Relaxed structures from a DFT study of Ag at the Σ5 (210)[001] symmetric tilt grain boundary in fcc Cu

They can include metastable forms and reference structures, such as a clean host or a free molecule. Learned potentials proposed many of the starting structures, and made any amorphous part.

A slab (AgCu180), relaxed in r2SCAN with the first 30 atoms held:
181
Lattice="10.727 0 0 3.5757 7.9954 0 0 0 36.25" pbc="T T F"
Cu 2.678 0.809 16.051
Cu 6.254 0.809 16.051
Cu 9.829 0.809 16.051
Cu 4.466 4.806 16.051
Cu 8.042 4.806 16.051
Cu 11.617 4.806 16.051
Cu 4.466 2.399 16.594
Cu 8.042 2.399 16.594
Cu 11.617 2.399 16.594
Cu 6.254 6.396 16.594
Cu 9.829 6.396 16.594
Cu 13.405 6.396 16.594
Cu 2.678 3.949 17.728
Cu 6.254 3.949 17.728
Cu 9.829 3.949 17.728
Cu 4.466 7.947 17.728
Cu 8.042 7.947 17.728
Cu 11.617 7.947 17.728
Cu 4.466 2.401 18.861
Cu 8.042 2.401 18.861
Cu 11.617 2.401 18.861
Cu 6.254 6.399 18.861
Cu 9.829 6.399 18.861
Cu 13.405 6.399 18.861
Cu 2.678 0.811 19.405
Cu 6.254 0.811 19.405
Cu 9.829 0.811 19.405
Cu 4.466 4.809 19.405
Cu 8.042 4.809 19.405
Cu 11.617 4.809 19.405
Cu 0.888 1.624 6.491
Cu 4.464 1.624 6.49
Cu 8.039 1.623 6.49
Cu 2.676 5.621 6.49
Cu 6.252 5.621 6.489
Cu 9.827 5.621 6.49
Cu 2.676 3.205 7.164
Cu 6.251 3.205 7.163
Cu 9.826 3.205 7.164
Cu 4.464 7.202 7.164
Cu 8.039 7.203 7.163
Cu 11.614 7.203 7.164
Cu 2.676 0.789 7.912
Cu 6.251 0.789 7.912
Cu 9.827 0.789 7.912
Cu 4.464 4.787 7.912
Cu 8.039 4.787 7.912
Cu 11.615 4.787 7.913
Cu 4.464 2.423 8.767
Cu 8.039 2.423 8.767
Cu 11.615 2.423 8.767
Cu 6.252 6.421 8.766
Cu 9.827 6.421 8.767
Cu 13.403 6.421 8.767
Cu 0.889 0.019 9.56
Cu 4.464 0.019 9.56
Cu 8.04 0.019 9.56
Cu 2.677 4.017 9.56
Cu 6.252 4.016 9.56
Cu 9.827 4.016 9.56
Cu 6.253 1.608 10.35
Cu 4.465 5.606 10.35
Cu 8.04 5.605 10.35
Cu 2.678 1.608 10.35
Cu 9.828 1.608 10.35
Cu 11.616 5.605 10.351
Cu 4.466 3.207 11.158
Cu 8.041 3.207 11.158
Cu 11.617 3.207 11.158
Cu 6.253 7.205 11.157
Cu 9.829 7.205 11.158
Cu 13.405 7.205 11.158
Cu 0.89 0.813 11.952
Cu 4.465 0.813 11.952
Cu 8.041 0.813 11.953
Cu 2.678 4.81 11.952
Cu 6.253 4.81 11.952
Cu 9.829 4.81 11.952
Cu 2.678 2.418 12.757
Cu 6.253 2.418 12.756
Cu 9.829 2.418 12.756
Cu 4.465 6.416 12.757
Cu 8.04 6.416 12.756
Cu 11.616 6.416 12.757
Cu 2.677 0.018 13.564
Cu 6.253 0.018 13.564
Cu 9.829 0.018 13.564
Cu 4.465 4.016 13.565
Cu 8.041 4.016 13.564
Cu 11.616 4.016 13.564
Cu 0.89 1.603 14.326
Cu 4.466 1.602 14.327
Cu 8.041 1.602 14.327
Cu 2.678 5.6 14.327
Cu 6.253 5.6 14.327
Cu 9.829 5.6 14.327
Cu 2.678 3.241 15.162
Cu 6.254 3.241 15.161
Cu 9.83 3.241 15.161
Cu 4.466 7.239 15.162
Cu 8.041 7.239 15.162
Cu 11.617 7.239 15.162
Cu 2.678 3.242 20.293
Cu 6.254 3.242 20.291
Cu 9.829 3.24 20.294
Cu 4.466 7.24 20.294
Cu 8.041 7.24 20.292
Cu 11.617 7.24 20.293
Cu 0.89 1.602 21.134
Cu 4.465 1.603 21.135
Cu 8.04 1.602 21.135
Cu 2.677 5.601 21.131
Cu 6.254 5.601 21.133
Cu 9.829 5.6 21.131
Cu 2.677 0.02 21.889
Cu 6.252 0.02 21.886
Cu 9.828 0.021 21.886
Cu 4.465 4.017 21.886
Cu 8.04 4.016 21.886
Cu 11.615 4.017 21.884
Cu 2.677 2.419 22.702
Cu 6.251 2.418 22.701
Cu 9.827 2.418 22.704
Cu 4.464 6.419 22.698
Cu 8.04 6.418 22.698
Cu 11.614 6.418 22.699
Cu 0.888 0.811 23.512
Cu 4.464 0.811 23.514
Cu 8.038 0.812 23.512
Cu 2.675 4.812 23.503
Cu 6.252 4.811 23.505
Cu 9.827 4.81 23.504
Cu 4.463 3.212 24.291
Cu 8.039 3.212 24.293
Cu 11.615 3.212 24.289
Cu 6.252 7.209 24.296
Cu 9.826 7.213 24.292
Cu 13.402 7.212 24.29
Cu 2.677 1.607 25.106
Cu 6.249 1.609 25.109
Cu 9.826 1.608 25.106
Cu 4.462 5.612 25.093
Cu 8.041 5.611 25.094
Cu 11.613 5.611 25.097
Cu 0.889 0.004 25.911
Cu 4.463 0.005 25.916
Cu 8.035 0.01 25.911
Cu 2.674 4.006 25.893
Cu 6.248 4.01 25.893
Cu 9.829 4.006 25.898
Cu 4.458 2.415 26.699
Cu 8.037 2.413 26.7
Cu 11.616 2.414 26.688
Cu 6.249 6.412 26.704
Cu 9.828 6.423 26.694
Cu 13.398 6.421 26.689
Cu 2.679 0.822 27.5
Cu 6.244 0.812 27.522
Cu 9.823 0.822 27.498
Cu 4.446 4.834 27.479
Cu 8.046 4.828 27.475
Cu 11.618 4.822 27.478
Cu 2.665 3.2 28.329
Cu 6.245 3.24 28.263
Cu 9.835 3.187 28.328
Cu 11.61 7.197 28.339
Cu 4.461 7.183 28.352
Cu 8.037 7.182 28.35
Cu 0.889 1.605 29.088
Cu 4.424 1.635 29.126
Cu 8.068 1.633 29.127
Cu 2.662 5.615 29.086
Cu 6.249 5.606 29.116
Cu 9.835 5.574 29.058
Cu 2.669 0.019 29.783
Cu 9.829 0.021 29.78
Cu 4.435 4.045 29.786
Cu 8.056 4.039 29.785
Cu 11.617 4.023 29.765
Ag 9.822 7.984 30.125
Cu 6.245 2.577 30.532

A slab (Cu180), relaxed in r2SCAN with the first 30 atoms held:
180
Lattice="10.727 0 0 3.5757 7.9954 0 0 0 36.25" pbc="T T F"
Cu 2.678 0.809 16.051
Cu 6.254 0.809 16.051
Cu 9.829 0.809 16.051
Cu 4.466 4.806 16.051
Cu 8.042 4.806 16.051
Cu 11.617 4.806 16.051
Cu 4.466 2.399 16.594
Cu 8.042 2.399 16.594
Cu 11.617 2.399 16.594
Cu 6.254 6.396 16.594
Cu 9.829 6.396 16.594
Cu 13.405 6.396 16.594
Cu 2.678 3.949 17.728
Cu 6.254 3.949 17.728
Cu 9.829 3.949 17.728
Cu 4.466 7.947 17.728
Cu 8.042 7.947 17.728
Cu 11.617 7.947 17.728
Cu 4.466 2.401 18.861
Cu 8.042 2.401 18.861
Cu 11.617 2.401 18.861
Cu 6.254 6.399 18.861
Cu 9.829 6.399 18.861
Cu 13.405 6.399 18.861
Cu 2.678 0.811 19.405
Cu 6.254 0.811 19.405
Cu 9.829 0.811 19.405
Cu 4.466 4.809 19.405
Cu 8.042 4.809 19.405
Cu 11.617 4.809 19.405
Cu 0.887 1.616 6.49
Cu 4.463 1.616 6.49
Cu 8.038 1.616 6.49
Cu 2.675 5.614 6.49
Cu 6.251 5.614 6.49
Cu 9.826 5.614 6.49
Cu 2.675 3.198 7.164
Cu 6.251 3.198 7.164
Cu 9.826 3.198 7.164
Cu 4.463 7.196 7.164
Cu 8.038 7.196 7.164
Cu 11.614 7.196 7.164
Cu 2.675 0.782 7.912
Cu 6.251 0.782 7.912
Cu 9.826 0.782 7.912
Cu 4.463 4.78 7.912
Cu 8.038 4.78 7.912
Cu 11.614 4.78 7.912
Cu 4.463 2.417 8.767
Cu 8.039 2.416 8.767
Cu 11.614 2.417 8.767
Cu 6.251 6.414 8.767
Cu 9.827 6.414 8.767
Cu 13.402 6.414 8.767
Cu 0.888 0.012 9.56
Cu 4.463 0.012 9.56
Cu 8.039 0.012 9.56
Cu 2.676 4.01 9.56
Cu 6.251 4.01 9.56
Cu 9.827 4.01 9.56
Cu 2.676 1.602 10.351
Cu 6.252 1.602 10.351
Cu 9.828 1.602 10.351
Cu 4.464 5.6 10.351
Cu 8.04 5.6 10.351
Cu 11.616 5.6 10.351
Cu 4.465 3.202 11.158
Cu 8.04 3.202 11.158
Cu 11.616 3.202 11.158
Cu 6.253 7.2 11.158
Cu 9.828 7.2 11.158
Cu 13.404 7.2 11.158
Cu 0.889 0.808 11.952
Cu 4.465 0.808 11.952
Cu 8.04 0.808 11.952
Cu 2.677 4.806 11.952
Cu 6.253 4.806 11.952
Cu 9.828 4.806 11.952
Cu 2.677 2.414 12.757
Cu 6.253 2.414 12.757
Cu 9.828 2.414 12.757
Cu 4.465 6.412 12.757
Cu 8.04 6.412 12.757
Cu 11.616 6.412 12.757
Cu 2.677 0.015 13.565
Cu 6.253 0.015 13.564
Cu 9.828 0.015 13.565
Cu 4.465 4.013 13.564
Cu 8.04 4.013 13.564
Cu 11.616 4.013 13.564
Cu 0.889 1.6 14.327
Cu 4.465 1.6 14.327
Cu 8.041 1.6 14.327
Cu 2.677 5.598 14.327
Cu 6.253 5.598 14.327
Cu 9.829 5.598 14.327
Cu 2.678 3.24 15.162
Cu 6.254 3.24 15.162
Cu 9.829 3.24 15.162
Cu 4.466 7.238 15.162
Cu 8.042 7.238 15.162
Cu 11.617 7.238 15.162
Cu 2.678 3.241 20.294
Cu 6.254 3.241 20.294
Cu 9.829 3.241 20.294
Cu 4.466 7.239 20.294
Cu 8.041 7.239 20.294
Cu 11.617 7.238 20.294
Cu 0.89 1.603 21.133
Cu 4.465 1.603 21.133
Cu 8.041 1.603 21.133
Cu 2.678 5.6 21.133
Cu 6.253 5.6 21.133
Cu 9.829 5.6 21.133
Cu 2.677 0.02 21.886
Cu 6.252 0.02 21.886
Cu 9.828 0.02 21.886
Cu 4.465 4.017 21.886
Cu 8.04 4.017 21.886
Cu 11.616 4.017 21.886
Cu 2.676 2.42 22.703
Cu 6.252 2.42 22.704
Cu 9.827 2.419 22.704
Cu 4.464 6.417 22.704
Cu 8.039 6.417 22.704
Cu 11.615 6.417 22.704
Cu 0.888 0.813 23.508
Cu 4.463 0.813 23.508
Cu 8.039 0.813 23.508
Cu 2.676 4.81 23.508
Cu 6.251 4.81 23.508
Cu 9.827 4.81 23.508
Cu 4.464 3.214 24.293
Cu 8.039 3.214 24.293
Cu 11.615 3.214 24.293
Cu 6.251 7.211 24.293
Cu 9.827 7.211 24.293
Cu 13.403 7.211 24.293
Cu 2.675 1.611 25.104
Cu 6.251 1.611 25.104
Cu 9.826 1.611 25.104
Cu 4.463 5.608 25.104
Cu 8.039 5.608 25.104
Cu 11.614 5.609 25.104
Cu 0.886 0.008 25.906
Cu 4.462 0.008 25.906
Cu 8.038 0.008 25.906
Cu 2.674 4.006 25.906
Cu 6.25 4.006 25.906
Cu 9.826 4.006 25.906
Cu 4.462 2.421 26.695
Cu 8.037 2.421 26.695
Cu 11.612 2.421 26.695
Cu 6.249 6.419 26.695
Cu 9.825 6.419 26.695
Cu 13.4 6.419 26.695
Cu 2.673 0.826 27.49
Cu 6.249 0.826 27.491
Cu 9.824 0.826 27.491
Cu 4.461 4.823 27.491
Cu 8.037 4.823 27.491
Cu 11.612 4.823 27.491
Cu 2.673 3.191 28.346
Cu 6.248 3.191 28.345
Cu 9.824 3.191 28.345
Cu 4.46 7.189 28.345
Cu 8.036 7.189 28.345
Cu 11.612 7.188 28.346
Cu 0.885 1.61 29.09
Cu 4.461 1.609 29.09
Cu 8.036 1.61 29.091
Cu 2.673 5.607 29.091
Cu 6.248 5.607 29.09
Cu 9.824 5.607 29.091
Cu 2.672 0.029 29.768
Cu 6.248 0.028 29.769
Cu 9.824 0.028 29.769
Cu 4.461 4.026 29.769
Cu 8.036 4.026 29.769
Cu 11.612 4.026 29.769
